Relaxed surfaces of GdGa18B5N24 (P1)

Miller indices refer to the conventional cell with roughly a = 7.4 Å, b = 9.5 Å, c = 10.8 Å, alpha = 89.0°, beta = 109.6°, gamma = 49.2°. A slab's termination, or an adsorbate's site, needn't be the most stable one. Unless it was free, the lattice is the bulk crystal's, which may come from another functional.

A (012) slab (15 B, 54 Ga, 3 Gd and 72 N atoms, net moment 21.1 μB), relaxed in r2SCAN with the first 48 atoms held:
144
Lattice="7.4658 0 0 -1.3066 14.6435 0 0 0 28.8067" pbc="T T F"
N 0.325 9.059 12.456
N 3.488 12.869 12.461
Ga -0.752 10.774 12.621
N 4.82 4.611 12.712
B 3.259 7.319 12.73
Ga 2.412 11.347 12.665
N 0.625 12.074 12.659
N 1.303 1.342 12.846
Ga 6.445 7.563 12.754
N 4.539 8.217 12.771
Ga 0.346 3.094 12.914
Ga 3.184 3.794 12.875
N 1.479 4.598 12.91
Ga 5.986 14.621 12.919
N 5.466 0.565 13.213
B 3.238 14.017 13.261
N 2.481 7.21 14.059
Ga 1.383 8.924 14.15
N 5.657 11.018 14.14
N 2.748 10.228 14.159
Ga 5.6 5.028 14.336
Ga 1.157 5.767 14.33
Ga 4.526 9.507 14.301
N 3.579 2.665 14.439
N 6.85 6.55 14.353
Ga 0.592 12.796 14.425
N 2.146 14.071 14.353
Ga 2.436 1.153 14.519
N -1.184 13.545 14.526
Ga 5.376 1.943 14.59
N 6.769 3.326 14.63
B 5.436 12.254 14.811
N 0.28 9.226 15.72
N 4.362 5.249 15.828
Ga 3.519 7.032 15.776
B -0.039 3.658 15.93
Ga 3.081 3.763 15.938
N 1.225 4.524 15.899
Ga 6.674 7.683 15.922
N 4.854 8.383 15.877
N 4.464 12.362 15.924
Ga 3.322 13.973 15.946
Ga 0.064 0.101 16.109
N 5.745 0.852 16.091
N 0.48 11.72 16.077
N 1.559 1.291 16.235
Gd 2.611 11.003 16.218
B -0.186 10.428 16.351
N 1.397 14.47 7.806
N 3.326 2.921 7.954
N 6.318 3.99 7.955
N 2.518 9.987 7.963
Ga 5.16 2.579 8.051
Ga 0.139 13.198 8.102
Ga 2.127 1.565 8.153
Ga 4.305 9.627 8.22
N 5.486 11.028 8.179
N 5.807 13.518 8.176
Ga 0.661 5.452 8.333
N 6.491 6.363 8.339
N 2.071 6.748 8.431
B 4.971 12.392 8.449
B 5.705 5.147 8.516
Ga 1.585 8.5 8.462
N 5.324 1.049 9.171
Ga 2.709 14.327 9.159
N 0.695 1.899 9.312
N 3.71 12.606 9.323
Ga 7.073 0.355 9.394
Ga 2.324 11.227 9.401
Ga 3.078 3.792 9.592
N 4.581 5.108 9.605
N 4.666 8.321 9.597
Ga -0.749 10.704 9.59
N 0.621 12.065 9.58
Ga 3.518 6.746 9.695
Ga 6.463 7.568 9.748
N 1.256 4.371 9.83
N 0.309 9.029 9.886
B 0.423 3.11 10.041
N 2.88 0.167 10.986
N 2.354 10.085 11.123
N 5.512 10.807 11.149
Ga 4.705 12.58 11.064
Ga 0.449 13.29 11.125
N 6.052 13.939 11.13
N 6.886 3.201 11.163
Ga 5.781 4.879 11.153
B 1.066 9.291 11.164
Ga 4.211 9.342 11.17
Gd 5.044 1.749 11.282
N 2.993 2.655 11.341
Ga 1.226 5.691 11.31
N 6.888 6.443 11.294
N 2.731 6.872 11.499
B 2.345 1.357 11.588
N 6.635 3.476 17.232
N 2.342 7.286 17.284
Ga 5.579 5.195 17.375
Ga 1.225 5.782 17.428
B 2.118 1.705 17.469
Ga 5.284 1.942 17.516
N -0.561 6.534 17.451
N 6.287 10.406 17.544
N 2.375 13.753 17.538
N 3.397 2.631 17.553
Ga 5.332 12.146 17.604
Ga 0.74 12.908 17.612
Ga 4.81 9.055 17.663
N -1.005 13.666 17.688
B 2.07 8.478 18.015
N 3.005 9.63 18.053
N 1.317 1.567 18.819
Ga 0.31 3.258 18.806
N 1.633 4.64 18.926
Ga 3.393 3.946 19.063
N 0.919 8.603 19.117
Ga 7.427 0.111 19.19
N 5.671 0.967 19.218
Ga -0.544 7.334 19.193
Ga -0.095 10.321 19.198
Ga 3.221 13.971 19.213
N 4.858 5.315 19.298
N 1.142 11.749 19.257
N 5.077 7.952 19.416
N 4.312 12.303 19.368
Ga 2.87 10.986 19.514
B 4.262 6.693 19.756
Ga 2.619 1.343 20.236
B 6.154 5.013 20.163
B 5.539 12.164 20.254
N 6.637 3.626 20.355
Ga 5.299 2.353 20.481
N 3.07 6.664 20.545
Ga 2.263 8.348 20.506
N 6.071 10.797 20.527
N -0.459 6.069 20.577
Ga 0.637 13.035 20.553
N -1.179 13.366 20.565
N 1.949 14.318 20.646
N 3.506 2.904 20.712
Ga 4.836 9.455 20.655
Gd 1.464 5.11 21.066
N 3.086 9.878 21.092

A (012) slab (15 B, 54 Ga, 3 Gd and 72 N atoms, net moment 20.9 μB), relaxed in r2SCAN with the first 48 atoms held:
144
Lattice="7.4658 0 0 -1.3066 14.6435 0 0 0 28.7676" pbc="T T F"
Ga 3.519 7.032 12.512
N 0.28 9.226 12.456
N 1.225 4.524 12.634
N 4.362 5.249 12.563
N 4.854 8.383 12.612
B -0.039 3.658 12.665
Ga 3.081 3.763 12.673
Ga 6.674 7.683 12.658
N 4.464 12.362 12.66
Ga 3.322 13.973 12.681
Ga 0.064 0.101 12.844
N 5.745 0.852 12.826
N 0.48 11.72 12.812
N 1.559 1.291 12.971
Gd 2.611 11.003 12.954
B -0.186 10.428 13.086
N 6.628 3.483 13.957
N 2.326 7.294 13.962
Ga 5.551 5.198 14.122
B 2.096 1.744 14.231
Ga 1.249 5.772 14.166
N -0.537 6.499 14.16
N 2.351 13.679 14.213
Ga 5.283 1.988 14.255
N 3.377 2.642 14.272
N 6.3 10.41 14.347
Ga 4.823 9.046 14.42
Ga 5.343 12.162 14.415
Ga 0.715 12.862 14.376
N -0.99 13.666 14.411
N 2.997 9.633 14.714
B 2.076 8.441 14.762
N 1.318 1.635 15.56
N 4.494 5.443 15.641
Ga 0.221 3.349 15.651
N 1.585 4.653 15.66
Ga -0.006 0.191 15.831
Ga 3.364 3.931 15.802
Ga 3.131 14.096 15.837
N 5.687 0.975 15.854
Ga -0.57 7.221 15.926
N 0.984 8.496 15.854
N 1.11 11.733 15.94
N 5.119 7.969 16.027
Ga -0.033 10.222 16.02
Ga 2.907 11.011 16.091
N 4.3 12.394 16.131
B 4.273 6.679 16.312
Gd 4.884 1.326 7.745
N 2.81 0.2 7.878
N 6.812 6.344 7.875
N 5.566 10.659 7.868
N 2.488 9.803 8.031
N 6.034 13.836 7.956
Ga 4.282 9.369 8.095
Ga 0.39 13.447 8.112
N 3.1 2.564 8.195
Ga 5.696 4.925 8.236
Ga 1.125 5.971 8.219
Ga 4.953 12.375 8.226
N 6.134 3.145 8.398
N 2.405 7.298 8.403
B 2.31 1.405 8.48
B 1.752 8.657 8.453
N 0.451 8.875 9.278
Ga -0.597 10.575 9.273
Ga 2.41 11.237 9.312
N 0.664 12 9.346
N 3.461 12.808 9.254
Ga 6.498 7.508 9.362
Ga 3.171 3.859 9.502
N 1.381 4.59 9.509
N 4.264 5.487 9.489
B 3.454 7.003 9.55
N 4.65 8.13 9.533
Ga 0.166 3.114 9.561
Ga 7.244 0.029 9.672
N 1.204 1.416 9.655
N 5.396 0.556 9.903
B 3.192 14.001 10
N 2.526 7.098 10.911
N 2.78 10.192 10.942
N 5.746 11.009 10.861
Ga 5.514 5.145 11.05
Ga 1.148 5.709 11.039
Ga 1.466 8.809 10.979
Ga 4.583 9.505 11.008
N 6.864 6.541 11.084
Ga 0.586 12.771 11.114
N 2.111 14.081 11.107
Ga 2.419 1.221 11.211
Ga 5.354 1.969 11.224
N 3.579 2.751 11.159
N -1.176 13.542 11.285
N 6.696 3.411 11.385
B 5.474 12.234 11.538
N 6.605 3.656 17.242
Ga 2.334 1.48 17.282
Ga 5.472 2.139 17.354
N 3.658 2.841 17.431
N 3.272 6.788 17.432
B 4.958 12.72 17.396
Ga 0.609 12.839 17.381
N 6.222 13.59 17.435
N 1.879 14.334 17.358
Ga 2.107 8.408 17.464
N 6.845 6.17 17.637
Ga 5.054 9.152 17.595
N 3.264 9.927 17.626
Gd 1.476 5.333 17.726
N -0.914 10.361 17.707
B 6.138 4.883 17.815
N 4.127 12.535 18.701
Ga 3.101 14.19 18.827
Ga 0.076 0.234 18.941
N 5.741 0.898 18.85
N 1.251 1.695 18.865
B -0.358 10.8 18.96
N 0.897 11.767 19.048
N 5.122 4.838 19.067
N 1.098 8.422 19.07
Ga 2.762 11.014 19.098
Ga 4.169 6.577 19.184
Ga 3.669 3.486 19.25
Ga -0.4 7.355 19.271
N 5.317 8.095 19.27
B 0.984 2.841 19.706
N 1.909 4.013 19.718
Ga 5.409 12.4 20.12
N 6.339 10.788 20.237
Ga 5.863 1.869 20.429
Ga 6.477 4.684 20.434
Ga 4.993 9.535 20.404
Ga 0.627 13.153 20.387
Ga 2.327 8.445 20.46
N 2.097 14.3 20.525
N -0.202 2.994 20.605
N -1.068 13.873 20.596
B 3.519 0.981 20.732
N 3.237 10.067 20.72
N 4.038 2.222 20.782
Ga 1.689 5.575 20.802
N -0.068 6.19 20.811
N 3.092 6.74 20.77

A (132) slab (20 B, 72 Ga, 4 Gd and 96 N atoms, net moment 28 μB), relaxed in r2SCAN with the first 96 atoms held:
192
Lattice="10.5376 0 0 1.1285 17.6505 0 0 0 25.5042" pbc="T T F"
Ga 5.451 0.119 10.549
B 3.451 4.598 10.523
Ga 5.875 6.06 10.533
B 3.761 10.466 10.537
Ga 6.224 11.895 10.491
N 6.689 4.352 10.628
N 7.03 10.19 10.556
N 3.886 3.135 10.669
N 4.252 8.994 10.738
N 4.741 14.618 10.745
N 7.475 16.096 10.664
N 9.713 12.133 10.831
Ga 3.717 16.299 10.792
N 1.075 1.362 10.948
N 9.222 5.879 11.039
N 1.504 7.186 11.01
Ga 10.927 8.717 10.998
N 1.918 13.115 10.973
Ga 10.615 2.967 11.115
Ga 11.428 14.689 11.076
N 8.808 0.153 11.336
N 6.612 1.442 11.255
N 7.453 13.152 11.32
B 8.881 13.275 11.268
B 8.02 1.433 11.448
N 4.072 5.69 11.394
B 8.439 7.185 11.417
N 7.02 7.284 11.356
N 4.451 11.524 11.423
N 3.743 0.036 11.532
Ga 5.647 3.021 11.557
Ga 6.057 8.897 11.597
Ga 6.467 14.734 11.63
Ga 2.814 1.763 11.664
Ga 3.235 7.524 11.667
Ga 3.641 13.313 11.664
Ga 8.116 4.539 11.88
Ga 0.81 11.876 11.863
Ga 0.1 0.055 12.003
N 8.817 2.655 11.957
Ga 0.447 5.868 11.958
N 9.264 8.285 11.971
Gd 8.661 10.522 12.003
N 9.665 14.465 11.989
Ga 8.871 16.313 11.973
N 1.056 10.066 12.053
N 2.111 15.952 12.077
N 1.178 4.117 12.212
B 2.012 3.771 13.338
Ga 4.475 5.2 13.292
Ga 4.831 11.074 13.35
B 2.83 15.553 13.324
Ga 5.254 17.015 13.334
N 5.281 3.495 13.358
N 6.068 15.307 13.43
N 2.503 2.299 13.539
N 2.992 7.922 13.546
N 5.726 9.4 13.465
N 3.265 14.09 13.47
N 7.964 5.437 13.632
Ga 1.967 9.604 13.594
N 10.992 12.317 13.749
N 10.292 0.49 13.811
Ga 9.178 2.021 13.799
N 10.706 6.42 13.774
N 8.601 16.834 13.84
Ga 9.679 7.994 13.878
Ga 9.994 13.922 13.916
N 5.703 6.456 14.122
B 7.132 6.58 14.069
N 8.187 11.108 14.137
N 5.992 12.396 14.056
B 6.689 0.49 14.218
N 5.271 0.588 14.157
N 2.701 4.829 14.225
B 7.399 12.388 14.249
N 3.451 16.645 14.195
N 3.123 10.991 14.333
Ga 4.308 2.201 14.398
Ga 4.718 8.038 14.432
Ga 5.026 13.976 14.358
Ga 1.486 0.828 14.468
Ga 1.892 6.617 14.465
Ga 2.193 12.718 14.466
Ga 9.599 5.18 14.664
Ga 7.495 15.494 14.682
N 7.514 1.59 14.772
Gd 6.911 3.826 14.804
N 7.916 7.769 14.79
Ga 7.121 9.617 14.774
Ga 10.017 11.01 14.805
N 8.197 13.61 14.758
Ga 10.364 16.823 14.759
N 9.844 3.37 14.854
N 10.899 9.257 14.879
N 11.094 15.072 15.013
N 8.487 17.036 7.584
Ga 6.643 0.992 7.918
N 8.035 5.157 7.947
N 8.442 11.099 7.88
N 2.403 2.263 8.014
N 5.285 3.611 7.959
N 5.553 9.895 8.008
Ga 7.312 6.783 8.065
N 2.82 8.022 8.125
Ga 7.844 12.76 8.065
N 3.219 13.806 8.086
N 10.248 1.17 8.218
Ga 4.473 5.221 8.179
B 5.494 11.202 8.157
N 5.77 15.725 8.249
N 8.403 8.205 8.383
N 10.973 12.741 8.357
Ga 2.368 15.365 8.39
N 7.993 2.212 8.546
N 10.554 6.859 8.505
N 8.848 14.224 8.456
B 5.116 16.942 8.499
B 9.459 2.289 8.55
Ga 1.498 3.688 8.604
B 9.833 8.101 8.57
Ga 1.904 9.502 8.645
N 5.89 12.471 8.586
B 10.309 13.993 8.579
Ga 7.642 15.709 8.573
N 4.794 0.58 8.748
Ga 4.093 2.377 8.729
Ga 7.034 3.811 8.725
N 5.474 6.757 8.7
Ga 7.457 9.756 8.68
Ga 4.515 8.451 8.765
Ga 4.883 14.17 8.772
Ga 1.419 0.942 8.881
Ga 9.962 11.278 8.935
N 3.535 16.891 8.895
Gd 10.12 17.261 8.979
Ga 9.497 5.402 9.07
Ga 1.785 6.772 9.096
N 10.595 9.374 9.132
Ga 2.168 12.588 9.066
N 10.239 3.571 9.238
N 11.159 15.193 9.161
N 2.754 5.052 9.253
N 2.912 10.849 9.456
B 1.457 14.746 16.105
Ga 3.933 16.084 16.105
Ga 3.059 4.4 16.23
N 4.276 8.609 16.248
Ga 3.339 10.267 16.202
N 4.861 14.454 16.239
N 3.991 2.738 16.292
N 1.219 1.237 16.429
N 1.457 7.36 16.405
B 0.611 8.887 16.389
N 1.938 13.255 16.365
Ga 10.665 2.924 16.525
N 7.259 16.288 16.484
Ga 7.954 1.325 16.712
N 9.266 5.643 16.673
Ga 8.391 7.305 16.675
N 9.689 11.68 16.68
Ga 8.462 13.122 16.722
N 10.124 17.371 16.68
N 6.822 10.108 16.792
Ga 3.009 1.287 16.946
Ga 3.248 7.23 16.945
Ga 3.814 13.073 16.852
N 2.201 15.734 16.891
B 6.527 17.493 16.913
N 1.608 9.98 16.992
Ga 0.966 11.701 17.047
Ga 1.4 17.362 17
N 1.405 4.234 17.129
N 4.257 5.697 17.102
Ga 0.552 5.837 17.066
N 9.725 8.642 17.148
N 4.542 11.416 17.142
B 6.014 11.439 17.111
N 5.053 17.363 17.073
Ga 5.874 8.531 17.176
Ga 8.723 10.165 17.237
N 6.43 4.37 17.259
B 5.722 5.714 17.275
Ga 9.013 16.004 17.251
N 6.175 0.993 17.439
Ga 5.535 2.712 17.371
N 6.781 12.558 17.447
Ga 8.312 4.244 17.519
N 6.597 6.894 17.482
N 9.064 2.594 17.613
Gd 6.417 14.662 17.998
N 8.729 14.444 18.065

A (23-2) slab (20 B, 72 Ga, 4 Gd and 96 N atoms, net moment 28 μB), relaxed in r2SCAN with the first 91 atoms held:
192
Lattice="10.8511 0 0 1.3232 17.5867 0 0 0 25.3218" pbc="T T F"
N 4.451 11.268 10.474
N 1.639 10.007 10.647
Ga 2.771 1.271 10.673
N 1.114 3.895 10.714
Ga 11.27 5.806 10.734
Ga 3.321 7.102 10.677
Ga 11.655 11.785 10.717
Ga 3.706 12.998 10.669
N 2.032 15.588 10.746
Ga 1.337 17.439 10.748
Gd 5.853 3.072 10.894
Ga 9.011 10.247 10.908
N 9.688 2.683 11.04
Ga 8.715 4.387 10.964
Ga 6.122 8.832 11.008
Ga 6.635 14.738 11.047
Ga 9.561 16.037 10.995
B 0.318 2.699 11.237
N 7.531 12.944 11.203
N 6.687 0.957 11.337
N 7.019 7.052 11.28
B 1.175 14.43 11.301
N 10.583 14.442 11.272
Ga 2.933 4.172 11.503
Ga 3.411 10.089 11.482
Ga 3.849 15.917 11.55
N 1.016 1.377 11.574
N 3.843 2.523 11.614
N 1.641 6.998 11.647
N 4.35 8.447 11.602
N 9.709 8.678 11.557
N 7.187 10.392 11.584
N 1.951 13.111 11.624
N 4.844 14.297 11.602
Ga 0.694 8.721 11.77
N 10.679 17.345 11.842
N 9.813 5.604 11.909
N 10.161 11.504 11.895
N 7.804 16.039 11.925
Ga 8.475 1.411 12.038
N 7.094 4.586 12.03
B 6.776 11.761 11.964
Ga 8.801 7.188 12.135
Ga 9.341 13.204 12.085
B 6.427 5.931 12.165
B 7.34 17.518 12.172
N 5.108 0.297 13.204
N 5.443 6.16 13.164
N 6 11.981 13.15
Ga 1.461 0.814 13.447
Ga 4.364 2.028 13.399
Ga 4.752 7.887 13.403
N 3.094 10.511 13.444
Ga 5.302 13.718 13.407
N 3.619 16.623 13.377
N 2.689 4.617 13.476
Ga 1.995 6.469 13.478
Ga 2.399 12.422 13.464
Gd 7.833 9.688 13.624
Ga 10.991 16.863 13.638
Ga 10.218 5.066 13.725
Ga 10.696 11.003 13.694
Ga 8.102 15.448 13.738
Ga 7.292 3.767 13.778
N 0.817 9.299 13.77
N 8.189 1.974 13.933
N 0.389 3.471 14.003
B 1.832 3.46 14.031
B 2.298 9.315 13.967
N 8.999 13.668 14.01
N 8.667 7.573 14.067
Ga 4.913 10.788 14.233
Ga 5.392 16.705 14.212
N 5.501 3.326 14.333
Ga 4.507 4.947 14.28
N 2.997 7.993 14.304
N 5.823 9.139 14.344
N 6.331 15.063 14.332
N 11.69 15.294 14.287
N 9.167 17.007 14.314
N 2.609 2.14 14.355
N 3.621 13.614 14.378
Ga 2.675 15.337 14.5
N 10.818 0.533 14.625
N 0.485 6.374 14.572
N 0.943 12.22 14.639
B 7.434 0.79 14.694
N 8.461 5.069 14.655
Ga 9.998 2.233 14.815
Ga 10.455 8.027 14.768
N 9.074 11.202 14.76
N 1.577 10.632 7.347
N 3.45 16.05 7.695
Gd 5.018 14.157 7.818
N 10.719 3.369 7.953
Ga 10.49 10.703 8.126
Ga 2.011 12.198 8.119
N 11.297 14.775 8.116
Ga 1.679 0.151 8.182
N 2.879 4.914 8.171
Ga 1.878 6.429 8.232
Ga 6.993 3.593 8.27
Ga 9.848 4.915 8.295
Ga 10.827 16.521 8.306
Ga 4.282 2.024 8.376
N 10.76 8.853 8.42
N 8.938 13.698 8.428
N 7.844 2 8.533
N 5.412 6.272 8.493
N 8.481 7.684 8.521
Ga 4.76 7.988 8.459
Ga 7.665 9.338 8.536
N 5.158 3.667 8.638
B 9.962 7.737 8.624
N 5.942 12.187 8.625
B 10.408 13.683 8.551
Ga 8.08 15.286 8.575
N 5.111 0.406 8.686
N 2.455 1.813 8.717
Ga 1.625 3.551 8.685
N 10.641 0.346 8.837
N 10.827 6.424 8.845
N 2.916 7.89 8.834
Ga 1.721 9.343 8.769
N 3.211 13.403 8.824
Ga 2.248 15.044 8.769
Ga 9.703 2.073 8.879
B 4.334 5.093 8.941
N 8.732 10.774 9.003
N 11.101 12.429 8.963
N 8.144 4.847 9.119
N 5.822 9.505 9.06
Ga 7.744 12.399 9.228
N 6.332 15.495 9.221
N 9.191 16.642 9.172
Ga 7.166 6.495 9.288
Ga 6.861 0.63 9.352
B 5.347 11.093 9.371
B 5.758 16.902 9.418
N 4.712 17.119 10.374
N 4.048 5.312 10.453
Ga 10.78 13.805 14.741
B 8.016 6.544 14.893
B 8.444 12.557 14.914
N 6.697 1.048 15.897
N 7.145 6.941 15.958
N 7.508 12.858 15.965
N 4.291 5.665 16.114
N 5.009 17.182 16.117
Ga 6.312 8.637 16.201
N 4.676 11.315 16.174
Ga 6.672 14.549 16.239
Ga 3.026 1.446 16.289
Ga 5.952 2.757 16.25
Ga 3.476 7.441 16.265
Ga 3.951 13.13 16.312
Ga 0.465 0.046 16.481
Ga 0.838 5.911 16.509
Ga 1.421 11.704 16.501
N 2.741 15.971 16.46
Gd 9.638 16.297 16.549
Ga 8.671 4.562 16.607
N 2.406 10.154 16.636
Ga 9.186 10.399 16.607
Ga 6.522 11.433 16.63
B 4.264 15.917 16.614
Ga 6.84 17.355 16.642
N 9.68 2.841 16.736
Ga 6.095 5.614 16.663
N 10.198 8.638 16.676
B 3.882 10.066 16.672
N 4.893 14.683 16.838
N 4.559 8.834 16.89
N 10.621 14.206 16.907
Ga 3.418 4.21 17.014
N 7.448 9.927 17.024
N 4.279 2.599 17.07
N 1.614 4.376 17.126
B 9.749 7.367 17.078
B 9.382 1.58 17.237
N 6.957 4.098 17.163
N 9.791 6.057 17.194
Ga 1.295 8.826 17.189
Ga 1.687 14.569 17.175
N 7.671 15.84 17.175
Ga 0.73 2.865 17.326
N 1.938 7.175 17.301
B 10.345 12.931 17.298
N 1.515 1.264 17.362
N 10.437 11.612 17.39
N 2.436 12.974 17.396
N 9.59 0.315 17.489

A (120) slab (15 B, 54 Ga, 3 Gd and 72 N atoms, net moment 21 μB), relaxed in r2SCAN with the first 63 atoms held:
144
Lattice="10.7812 0 0 5.3133 10.0006 0 0 0 29.7135" pbc="T T F"
Ga 6.119 7.405 12.029
N 2.61 3.165 12.122
N 6.09 5.52 12.131
Ga 13.438 5.126 12.239
Ga 8.016 9.81 12.196
N 0.89 0.505 12.259
Ga 11.584 2.47 12.359
Gd 8.207 5.062 12.538
N 11.59 5.577 12.522
N 6.298 0.687 12.592
Ga 13.419 9.862 12.572
Ga 11.556 7.462 12.73
N 7.764 2.802 12.781
N 13.413 7.973 12.882
B 6.417 2.209 12.955
N 5.349 2.955 13.529
B 14.493 7.284 13.546
Ga 3.571 2.4 13.65
N 5.113 7.904 13.729
N 3.562 0.509 13.777
Ga 5.382 4.831 13.783
N 3.607 5.753 13.853
Ga 5.331 9.865 13.868
Ga 5.368 0.017 14.146
N 9.057 0.487 14.116
Ga 10.884 4.876 14.191
Ga 8.955 2.358 14.291
N 10.898 2.914 14.278
N 9.189 5.81 14.436
N 10.508 8.024 14.35
B 9.157 7.31 14.58
B 11.933 2.231 15.111
N 7.993 7.971 15.058
N 2.506 2.913 15.303
Ga 6.224 7.336 15.311
N 0.979 0.734 15.394
N 6.301 5.438 15.408
Ga 8.043 9.819 15.373
N 6.517 0.89 15.493
Ga 2.738 4.927 15.473
Ga 13.504 9.908 15.688
Ga 8.124 4.988 15.833
N 11.733 5.429 15.788
N 8.004 2.982 15.934
Ga 11.488 7.303 15.914
B 6.566 2.29 15.969
N 13.074 8.192 16.179
N 5.462 2.845 16.699
Ga 3.604 2.3 16.861
N 3.575 0.415 16.963
Ga 5.502 4.705 17.029
N 5.408 8.06 16.954
Ga 0.142 0.021 17.072
N 3.688 5.4 17.092
Ga 14.382 7.365 17.191
N 9.075 0.471 17.354
Ga 10.905 4.757 17.404
N 9.096 5.582 17.424
Gd 11.006 9.958 17.371
Ga 9.041 2.356 17.563
N 10.562 7.697 17.613
N 10.898 2.868 17.714
B 9.215 7.104 17.788
Gd 6.014 0.159 7.394
N 8.216 0.52 7.539
N 9.043 5.992 7.76
Ga 10.468 4.847 7.983
B 9.156 7.464 8.038
N 10.424 8.243 8.023
Ga 9.014 2.074 8.089
N 10.646 2.988 8.073
N 7.907 8.239 8.388
B 11.79 2.305 8.767
N 6.165 5.63 8.936
N 2.305 2.982 9.035
Ga 6.334 7.421 9.017
N 0.882 0.872 9.137
Ga 7.923 5.092 9.079
Ga 7.821 9.911 9.175
Ga 13.246 4.796 9.305
N 11.605 5.613 9.266
N 7.764 3.046 9.409
Ga 11.51 7.509 9.429
Ga 13.388 9.882 9.378
N 6.3 0.854 9.523
N 13.341 8.023 9.627
B 6.381 2.362 9.677
N 5.254 3.063 10.174
B 14.435 7.334 10.194
N 5.057 8.033 10.403
Ga 3.482 2.431 10.473
Ga 5.333 4.922 10.462
N 3.549 5.803 10.525
Ga 10.715 0.049 10.602
N 3.536 0.547 10.628
N 9.027 5.994 10.666
N 8.924 0.555 10.944
Ga 10.681 5.049 10.881
Ga 5.342 0.044 10.961
Ga 8.681 2.427 11.072
B 9.105 7.38 11.146
N 10.519 8.065 11.133
N 10.254 3.332 11.387
N 7.96 7.964 11.813
B 1.215 2.155 18.357
N 8.155 7.858 18.38
Ga 6.375 7.323 18.464
N 2.612 2.795 18.56
N 6.415 5.422 18.574
Ga 8.128 9.739 18.557
N 1.097 0.655 18.666
Ga 2.78 4.75 18.712
Ga 8.191 4.906 19.016
N 11.798 5.34 19.036
N 13.699 7.824 19.129
Ga 13.735 9.787 19.095
N 8.048 2.897 19.25
Ga 11.747 7.22 19.153
N 6.682 0.642 19.401
B 6.702 2.15 19.523
N 5.543 2.854 19.91
B 3.986 7.116 19.883
Ga 5.623 4.702 20.103
N 3.818 5.647 20.09
N 3.776 0.362 20.227
Ga 3.773 2.27 20.154
N 5.334 7.791 20.174
Ga 10.785 9.6 20.426
Ga 10.731 4.779 20.478
N 9.129 5.702 20.465
Ga 5.498 9.801 20.473
N 9.26 0.427 20.623
Ga 9.297 2.232 20.602
N 10.647 7.775 20.667
B 9.312 7.087 20.871
N 10.647 3.21 21.392
Ga 6.52 6.852 21.546
N 8.19 7.706 21.603
Ga 8.062 9.523 21.581
Ga 1.403 2.301 21.846
N 3.061 3.138 21.758
N 1.24 0.451 21.944
Ga 3.926 4.763 21.882
N 5.776 5.226 22.037
